Relaxed crystal structures

PbZr31O64 (P-42m), relaxed in r2SCAN:
{"group": "P-42m", "cell": {"a": 10.198, "c": 10.483}, "sites": [["Pb", "1a", 0, 0, 0], ["Zr", "1b", 0.5, 0.5, 0.5], ["Zr", "1c", 0, 0, 0.5], ["Zr", "1d", 0.5, 0.5, 0], ["Zr", "2e", 0.5, 0, 0], ["Zr", "2f", 0.5, 0, 0.5], ["Zr", "4n", 0.251, 0.251, -0.0021], ["Zr", "4n", 0.2506, 0.2506, 0.4999], ["Zr", "8o", 0.2507, -0.0005, 0.2518], ["Zr", "8o", 0.2497, 0.4993, 0.2495], ["O", "4n", 0.1256, 0.1256, 0.1013], ["O", "4n", 0.124, 0.124, 0.348], ["O", "4n", 0.1255, 0.1255, 0.5967], ["O", "4n", 0.1326, 0.1326, 0.8444], ["O", "4n", 0.3755, 0.3755, 0.0977], ["O", "4n", 0.3742, 0.3742, 0.3479], ["O", "4n", 0.3754, 0.3754, 0.5981], ["O", "4n", 0.3745, 0.3745, 0.8479], ["O", "8o", 0.1258, 0.3728, 0.1522], ["O", "8o", 0.1242, 0.374, 0.4019], ["O", "8o", 0.1254, 0.3764, 0.6512], ["O", "8o", 0.1258, 0.378, 0.902]]}

BiZr31O64 (I-4m2), relaxed in r2SCAN:
{"group": "I-4m2", "cell": {"a": 14.434, "c": 20.972}, "sites": [["Bi", "2a", 0, 0, 0], ["Bi", "2b", 0, 0, 0.5], ["Zr", "4e", 0, 0, 0.2492], ["Zr", "2c", 0, 0.5, 0.25], ["Zr", "2d", 0, 0.5, 0.75], ["Zr", "4f", 0, 0.5, -0.0002], ["Zr", "8i", 0.2526, 0, -0.0011], ["Zr", "8i", 0.2503, 0, 0.2499], ["Zr", "8i", 0.2514, 0, 0.499], ["Zr", "8i", 0.2501, 0, 0.7504], ["Zr", "8g", 0.2496, 0.2496, 0], ["Zr", "8h", 0.2502, 0.7502, 0.25], ["Zr", "16j", 0.1252, 0.1263, 0.1258], ["Zr", "16j", 0.124, 0.1263, 0.3739], ["Zr", "16j", 0.1254, 0.375, 0.1252], ["Zr", "16j", 0.3748, 0.1251, 0.1248], ["O", "8i", 0.1245, 0, 0.0488], ["O", "8i", 0.1245, 0, 0.173], ["O", "8i", 0.1256, 0, 0.2978], ["O", "8i", 0.1319, 0, 0.4222], ["O", "8i", 0.1363, 0, 0.5559], ["O", "8i", 0.1226, 0, 0.6765], ["O", "8i", 0.1259, 0, 0.7996], ["O", "8i", 0.1245, 0, 0.9229], ["O", "8i", 0.3755, 0, 0.0484], ["O", "8i", 0.3742, 0, 0.1739], ["O", "8i", 0.3751, 0, 0.2989], ["O", "8i", 0.3775, 0, 0.4237], ["O", "8i", 0.3746, 0, 0.5497], ["O", "8i", 0.3745, 0, 0.6739], ["O", "8i", 0.3754, 0, 0.799], ["O", "8i", 0.3738, 0, 0.9242], ["O", "16j", 0.124, 0.2472, 0.0493], ["O", "16j", 0.1252, 0.2509, 0.1746], ["O", "16j", 0.1244, 0.2492, 0.2991], ["O", "16j", 0.1325, 0.2511, 0.4234], ["O", "16j", 0.1253, 0.2544, 0.5483], ["O", "16j", 0.1261, 0.2507, 0.6741], ["O", "16j", 0.1251, 0.2488, 0.7989], ["O", "16j", 0.1219, 0.2494, 0.9237]]}

Zr31SbO64 (I-4m2), relaxed in r2SCAN:
{"group": "I-4m2", "cell": {"a": 14.418, "c": 20.947}, "sites": [["Sb", "2a", 0, 0, 0], ["Sb", "2b", 0, 0, 0.5], ["Zr", "4e", 0, 0, 0.2492], ["Zr", "2c", 0, 0.5, 0.25], ["Zr", "2d", 0, 0.5, 0.75], ["Zr", "4f", 0, 0.5, -0.0006], ["Zr", "8i", 0.2507, 0, -0.0014], ["Zr", "8i", 0.2509, 0, 0.2499], ["Zr", "8i", 0.2504, 0, 0.4994], ["Zr", "8i", 0.2507, 0, 0.7501], ["Zr", "8g", 0.2498, 0.2498, 0], ["Zr", "8h", 0.2503, 0.7503, 0.25], ["Zr", "16j", 0.1242, 0.1268, 0.1259], ["Zr", "16j", 0.1242, 0.1256, 0.3741], ["Zr", "16j", 0.1255, 0.3751, 0.1248], ["Zr", "16j", 0.3742, 0.1246, 0.1244], ["O", "8i", 0.1168, 0, 0.046], ["O", "8i", 0.1235, 0, 0.1723], ["O", "8i", 0.1257, 0, 0.2979], ["O", "8i", 0.133, 0, 0.4229], ["O", "8i", 0.1324, 0, 0.5543], ["O", "8i", 0.1225, 0, 0.676], ["O", "8i", 0.1261, 0, 0.7993], ["O", "8i", 0.1285, 0, 0.9229], ["O", "8i", 0.3752, 0, 0.0482], ["O", "8i", 0.3741, 0, 0.174], ["O", "8i", 0.3752, 0, 0.2991], ["O", "8i", 0.3776, 0, 0.4236], ["O", "8i", 0.375, 0, 0.5497], ["O", "8i", 0.3743, 0, 0.674], ["O", "8i", 0.3756, 0, 0.7992], ["O", "8i", 0.3723, 0, 0.9243], ["O", "16j", 0.1254, 0.2482, 0.0495], ["O", "16j", 0.1253, 0.2511, 0.1748], ["O", "16j", 0.1244, 0.2492, 0.2993], ["O", "16j", 0.1298, 0.2503, 0.4239], ["O", "16j", 0.1261, 0.2555, 0.5486], ["O", "16j", 0.1262, 0.2509, 0.674], ["O", "16j", 0.125, 0.2487, 0.799], ["O", "16j", 0.1185, 0.2477, 0.9241]]}

BiZr31O64 (Cm), relaxed in r2SCAN:
{"group": "Im", "cell": {"a": 14.452, "b": 14.42, "c": 20.971, "beta": 90.09}, "sites": [["Bi", "2a", -0.0004, 0, 0.0054], ["Bi", "2a", 0.2502, 0, 0.4995], ["Zr", "2a", 0, 0, 0.2496], ["Zr", "2a", 0.9982, 0, 0.5003], ["Zr", "2a", 0.0005, 0, 0.75], ["Zr", "2a", 0.2538, 0, 0.9975], ["Zr", "2a", 0.2505, 0, 0.2493], ["Zr", "2a", 0.2506, 0, 0.7506], ["Zr", "2a", 0.4989, 0, 0], ["Zr", "2a", 0.5002, 0, 0.2503], ["Zr", "2a", 0.5011, 0, 0.4988], ["Zr", "2a", 0.4993, 0, 0.7512], ["Zr", "2a", 0.745, 0, 0.9973], ["Zr", "2a", 0.7497, 0, 0.2503], ["Zr", "2a", 0.7491, 0, 0.4993], ["Zr", "2a", 0.7492, 0, 0.7498], ["Zr", "4b", 0.0003, 0.2517, 0.0007], ["Zr", "4b", -0.0004, 0.2502, 0.2504], ["Zr", "4b", -0.0011, 0.2496, 0.4997], ["Zr", "4b", 0.0005, 0.2507, 0.7502], ["Zr", "4b", 0.2498, 0.2495, 0.0001], ["Zr", "4b", 0.25, 0.25, 0.2493], ["Zr", "4b", 0.2493, 0.2512, 0.5018], ["Zr", "4b", 0.2501, 0.2497, 0.7502], ["Zr", "4b", 0.1275, 0.1265, 0.126], ["Zr", "4b", 0.1264, 0.1259, 0.3736], ["Zr", "4b", 0.1236, 0.1243, 0.6259], ["Zr", "4b", 0.1267, 0.1238, 0.8741], ["Zr", "4b", 0.3749, 0.1249, 0.1246], ["Zr", "4b", 0.3746, 0.127, 0.3741], ["Zr", "4b", 0.3763, 0.1235, 0.6262], ["Zr", "4b", 0.3755, 0.1257, 0.8754], ["Zr", "4b", 0.6239, 0.125, 0.1249], ["Zr", "4b", 0.6253, 0.1259, 0.3753], ["Zr", "4b", 0.6254, 0.1248, 0.6251], ["Zr", "4b", 0.6246, 0.1262, 0.8748], ["Zr", "4b", 0.8729, 0.1266, 0.1264], ["Zr", "4b", 0.8756, 0.1247, 0.3749], ["Zr", "4b", 0.8744, 0.1255, 0.625], ["Zr", "4b", 0.8744, 0.1242, 0.8736], ["O", "2a", 0.1267, 0, 0.0487], ["O", "2a", 0.1252, 0, 0.173], ["O", "2a", 0.1249, 0, 0.2977], ["O", "2a", 0.1215, 0, 0.4222], ["O", "2a", 0.1144, 0, 0.5557], ["O", "2a", 0.1261, 0, 0.6764], ["O", "2a", 0.1248, 0, 0.7994], ["O", "2a", 0.1363, 0, 0.9222], ["O", "2a", 0.3766, 0, 0.049], ["O", "2a", 0.3736, 0, 0.1738], ["O", "2a", 0.3757, 0, 0.2981], ["O", "2a", 0.3811, 0, 0.422], ["O", "2a", 0.3876, 0, 0.5567], ["O", "2a", 0.3725, 0, 0.6772], ["O", "2a", 0.3757, 0, 0.8006], ["O", "2a", 0.3713, 0, 0.9243], ["O", "2a", 0.6228, 0, 0.0484], ["O", "2a", 0.6258, 0, 0.174], ["O", "2a", 0.625, 0, 0.299], ["O", "2a", 0.6269, 0, 0.4236], ["O", "2a", 0.623, 0, 0.5497], ["O", "2a", 0.6254, 0, 0.674], ["O", "2a", 0.6248, 0, 0.7989], ["O", "2a", 0.6269, 0, 0.9238], ["O", "2a", 0.8724, 0, 0.0484], ["O", "2a", 0.8758, 0, 0.1732], ["O", "2a", 0.8752, 0, 0.2986], ["O", "2a", 0.8684, 0, 0.4237], ["O", "2a", 0.8748, 0, 0.5491], ["O", "2a", 0.8763, 0, 0.6734], ["O", "2a", 0.8748, 0, 0.798], ["O", "2a", 0.865, 0, 0.9221], ["O", "4b", 0.1267, 0.2452, 0.0494], ["O", "4b", 0.1252, 0.2512, 0.1747], ["O", "4b", 0.1257, 0.2494, 0.2991], ["O", "4b", 0.1151, 0.25, 0.4233], ["O", "4b", 0.1249, 0.2524, 0.5485], ["O", "4b", 0.1247, 0.2509, 0.6743], ["O", "4b", 0.1255, 0.2493, 0.799], ["O", "4b", 0.1206, 0.2479, 0.924], ["O", "4b", 0.3726, 0.2476, 0.0491], ["O", "4b", 0.3747, 0.2498, 0.1742], ["O", "4b", 0.3744, 0.2498, 0.2988], ["O", "4b", 0.3872, 0.2531, 0.4231], ["O", "4b", 0.3746, 0.2553, 0.5487], ["O", "4b", 0.3757, 0.2494, 0.6747], ["O", "4b", 0.375, 0.2498, 0.7992], ["O", "4b", 0.376, 0.2509, 0.9239], ["O", "4b", -0.0001, 0.1226, 0.0778], ["O", "4b", 0.0006, 0.1257, 0.2018], ["O", "4b", -0.0002, 0.1254, 0.3262], ["O", "4b", 0.9958, 0.1232, 0.4518], ["O", "4b", -0.0017, 0.1323, 0.5768], ["O", "4b", 0.0009, 0.1251, 0.7013], ["O", "4b", 0, 0.1246, 0.8263], ["O", "4b", 0.0017, 0.1185, 0.951], ["O", "4b", 0.2503, 0.1203, 0.0756], ["O", "4b", 0.2487, 0.1258, 0.1996], ["O", "4b", 0.2505, 0.123, 0.323], ["O", "4b", 0.2521, 0.1379, 0.4437], ["O", "4b", 0.2505, 0.1308, 0.5778], ["O", "4b", 0.2496, 0.1252, 0.7015], ["O", "4b", 0.2509, 0.125, 0.8256], ["O", "4b", 0.2521, 0.1272, 0.9504], ["O", "4b", 0.4996, 0.126, 0.0762], ["O", "4b", 0.4997, 0.1246, 0.201], ["O", "4b", 0.5007, 0.1263, 0.326], ["O", "4b", 0.5028, 0.1244, 0.4519], ["O", "4b", 0.5012, 0.1354, 0.5764], ["O", "4b", 0.4994, 0.1239, 0.7009], ["O", "4b", 0.5002, 0.1255, 0.8258], ["O", "4b", 0.4972, 0.1232, 0.9508], ["O", "4b", 0.7491, 0.121, 0.0763], ["O", "4b", 0.7517, 0.1252, 0.2011], ["O", "4b", 0.7498, 0.1252, 0.3262], ["O", "4b", 0.7468, 0.1266, 0.4513], ["O", "4b", 0.7493, 0.1242, 0.5758], ["O", "4b", 0.7505, 0.1247, 0.7007], ["O", "4b", 0.7493, 0.1255, 0.8254], ["O", "4b", 0.7471, 0.128, 0.9502]]}

BiZr31O64 (Amm2), relaxed in r2SCAN:
{"group": "Amm2", "cell": {"a": 14.432, "b": 14.435, "c": 20.973}, "sites": [["Bi", "2a", 0, 0, -0.0006], ["Bi", "2b", 0.5, 0, 0.4996], ["Zr", "2a", 0, 0, 0.2503], ["Zr", "2a", 0, 0, 0.5001], ["Zr", "2a", 0, 0, 0.7503], ["Zr", "2b", 0.5, 0, -0.0001], ["Zr", "2b", 0.5, 0, 0.2488], ["Zr", "2b", 0.5, 0, 0.7504], ["Zr", "4c", 0.2524, 0, 0.999], ["Zr", "4c", 0.2497, 0, 0.2498], ["Zr", "4c", 0.2484, 0, 0.4991], ["Zr", "4c", 0.251, 0, 0.7504], ["Zr", "4d", 0, 0.2529, 0.0017], ["Zr", "4d", 0, 0.2506, 0.2511], ["Zr", "4e", 0.5, 0.2515, 0.5006], ["Zr", "4e", 0.5, 0.2491, 0.2484], ["Zr", "8f", 0.2494, 0.2496, -0.0002], ["Zr", "8f", 0.2505, 0.2498, 0.25], ["Zr", "8f", 0.1253, 0.1264, 0.1262], ["Zr", "8f", 0.1265, 0.1258, 0.8742], ["Zr", "8f", 0.3762, 0.1263, 0.3736], ["Zr", "8f", 0.3738, 0.1239, 0.6258], ["Zr", "8f", 0.3751, 0.1249, 0.1243], ["Zr", "8f", 0.3753, 0.1249, 0.8747], ["Zr", "8f", 0.1253, 0.1251, 0.3753], ["Zr", "8f", 0.1255, 0.1251, 0.6255], ["O", "4c", 0.1238, 0, 0.0488], ["O", "4c", 0.1246, 0, 0.1735], ["O", "4c", 0.3744, 0, 0.2977], ["O", "4c", 0.3683, 0, 0.422], ["O", "4c", 0.3639, 0, 0.5558], ["O", "4c", 0.3771, 0, 0.6766], ["O", "4c", 0.1256, 0, 0.7983], ["O", "4c", 0.1236, 0, 0.9223], ["O", "4c", 0.3754, 0, 0.0483], ["O", "4c", 0.3742, 0, 0.1733], ["O", "4c", 0.1249, 0, 0.299], ["O", "4c", 0.1225, 0, 0.4237], ["O", "4c", 0.1254, 0, 0.5497], ["O", "4c", 0.1256, 0, 0.6738], ["O", "4c", 0.3751, 0, 0.8003], ["O", "4c", 0.3738, 0, 0.9248], ["O", "8f", 0.1242, 0.2474, 0.0495], ["O", "8f", 0.1252, 0.2508, 0.175], ["O", "8f", 0.3761, 0.2492, 0.2986], ["O", "8f", 0.3672, 0.2512, 0.423], ["O", "8f", 0.3746, 0.2546, 0.5479], ["O", "8f", 0.3741, 0.2506, 0.6737], ["O", "8f", 0.1255, 0.2487, 0.7992], ["O", "8f", 0.1221, 0.2495, 0.924], ["O", "4d", 0, 0.1251, 0.9516], ["O", "4d", 0, 0.1251, 0.8269], ["O", "4d", 0, 0.1256, 0.2024], ["O", "4d", 0, 0.1255, 0.0782], ["O", "4d", 0, 0.3755, 0.952], ["O", "4d", 0, 0.3738, 0.8267], ["O", "4d", 0, 0.3754, 0.2016], ["O", "4d", 0, 0.3738, 0.0763], ["O", "4e", 0.5, 0.1254, 0.7014], ["O", "4e", 0.5, 0.1321, 0.5773], ["O", "4e", 0.5, 0.1364, 0.4436], ["O", "4e", 0.5, 0.1224, 0.3227], ["O", "4e", 0.5, 0.375, 0.6989], ["O", "4e", 0.5, 0.3777, 0.5752], ["O", "4e", 0.5, 0.3745, 0.4498], ["O", "4e", 0.5, 0.3751, 0.326], ["O", "8f", 0.2466, 0.1238, 0.9507], ["O", "8f", 0.2509, 0.1252, 0.8253], ["O", "8f", 0.251, 0.1244, 0.7009], ["O", "8f", 0.2489, 0.1324, 0.5766], ["O", "8f", 0.2456, 0.1252, 0.4517], ["O", "8f", 0.2496, 0.1261, 0.3259], ["O", "8f", 0.249, 0.1252, 0.2011], ["O", "8f", 0.249, 0.1216, 0.0762]]}

Zr31RuO64 (P-42m), relaxed in r2SCAN:
{"group": "P-42m", "cell": {"a": 10.172, "c": 10.419}, "sites": [["Ru", "1a", 0, 0, 0], ["Zr", "1b", 0.5, 0.5, 0.5], ["Zr", "1c", 0, 0, 0.5], ["Zr", "1d", 0.5, 0.5, 0], ["Zr", "2e", 0.5, 0, 0], ["Zr", "2f", 0.5, 0, 0.5], ["Zr", "4n", 0.248, 0.248, 0.0002], ["Zr", "4n", 0.2505, 0.2505, 0.5002], ["Zr", "8o", 0.2482, -0.0011, 0.2496], ["Zr", "8o", 0.2501, 0.4993, 0.2493], ["O", "4n", 0.1172, 0.1172, 0.1003], ["O", "4n", 0.1255, 0.1255, 0.3499], ["O", "4n", 0.1245, 0.1245, 0.6009], ["O", "4n", 0.1301, 0.1301, 0.8538], ["O", "4n", 0.376, 0.376, 0.0989], ["O", "4n", 0.3744, 0.3744, 0.3495], ["O", "4n", 0.3755, 0.3755, 0.5995], ["O", "4n", 0.3724, 0.3724, 0.8491], ["O", "8o", 0.1289, 0.3674, 0.1507], ["O", "8o", 0.1248, 0.3754, 0.401], ["O", "8o", 0.1258, 0.3744, 0.6515], ["O", "8o", 0.1244, 0.379, 0.9007]]}
